Relaxed surfaces of In2TeSn (R3m)

Miller indices refer to the conventional cell with roughly a = 4.6 Å, c = 23.2 Å. A slab's termination, or an adsorbate's site, needn't be the most stable one. Unless it was free, the lattice is the bulk crystal's, which may come from another functional.

A (0001) slab (4 In, 2 Sn and 2 Te atoms), relaxed in r2SCAN+rVV10 with the first 4 atoms held:
8
Lattice="4.7151 0 0 -2.3575 4.0834 0 0 0 26.3254" pbc="T T F"
Sn 2.358 1.361 11.206
In 0 2.722 11.671
Te 0 2.722 14.655
In 0 0 15.894
Te 0 0 7.2
In 2.358 1.361 8.376
Sn 0 0 18.748
In 2.358 1.361 18.826
